Relaxed structures: P4/nmm BiOCl(001) on P4/nmm BiOF(001)

1 cell of BiOCl(001) on 1 of BiOF(001), with [010] along [100]; the film is strained by −4.2% and −4.2% in the plane and +6.2% along its normal. The learned potential PET-MAD placed the film on the substrate, for up to three pairs of terminations. DFT then relaxed up to 6 Å on each side of the interface, with the rest of the substrate held and the rest of the film rigid, and the same atoms of each slab alone.

The interface (12 Bi, 6 Cl, 6 F and 12 O atoms), relaxed in r2SCAN+rVV10:
36
Lattice="3.7289 0 0 0 3.7289 0 0 0 53.76" pbc="T T F"
F 2.001 0.173 6.8
Bi 3.627 1.746 7.624
O 1.844 1.847 8.933
O 3.713 3.707 8.932
Bi 1.819 3.669 10.22
F 0.049 1.937 11.094
F 1.864 0 12.974
Bi 0 1.864 13.824
O 0 0 15.121
O 1.864 1.864 15.121
Bi 1.864 0 16.418
F 0 1.864 17.268
F 1.874 0.085 19.157
Bi 3.716 1.818 20.011
O 1.86 1.856 21.309
O 3.725 3.728 21.299
Bi 1.843 3.629 22.601
F 0.031 2.117 23.482
Cl 1.904 0.414 25.873
Bi 0.039 2.278 27.282
O 0.039 0.413 28.592
O 1.903 2.279 28.592
Bi 1.904 0.414 29.902
Cl 0.039 2.28 31.327
Cl 1.903 0.416 33.663
Bi 0.039 2.282 35.081
O 0.039 0.416 36.397
O 1.903 2.282 36.398
Bi 1.904 0.417 37.713
Cl 0.039 2.28 39.133
Cl 1.903 0.416 41.469
Bi 0.037 2.285 42.893
O 0.037 0.419 44.201
O 1.901 2.284 44.202
Bi 1.9 0.417 45.514
Cl 0.038 2.282 46.971

The strained slab of P4/nmm BiOCl(001) alone (6 Bi, 6 Cl and 6 O atoms), relaxed in r2SCAN+rVV10:
18
Lattice="3.7289 0 0 0 3.7289 0 0 0 34.56" pbc="T T F"
Cl 1.905 0.425 6.712
Bi 0.04 2.288 8.169
O 0.04 0.424 9.477
O 1.905 2.288 9.478
Bi 1.905 0.425 10.786
Cl 0.04 2.288 12.21
Cl 1.905 0.424 14.546
Bi 0.04 2.29 15.965
O 0.04 0.425 17.281
O 1.904 2.29 17.281
Bi 1.905 0.426 18.597
Cl 0.04 2.288 20.017
Cl 1.905 0.424 22.353
Bi 0.039 2.293 23.776
O 0.038 0.427 25.084
O 1.903 2.292 25.086
Bi 1.902 0.426 26.398
Cl 0.039 2.29 27.854
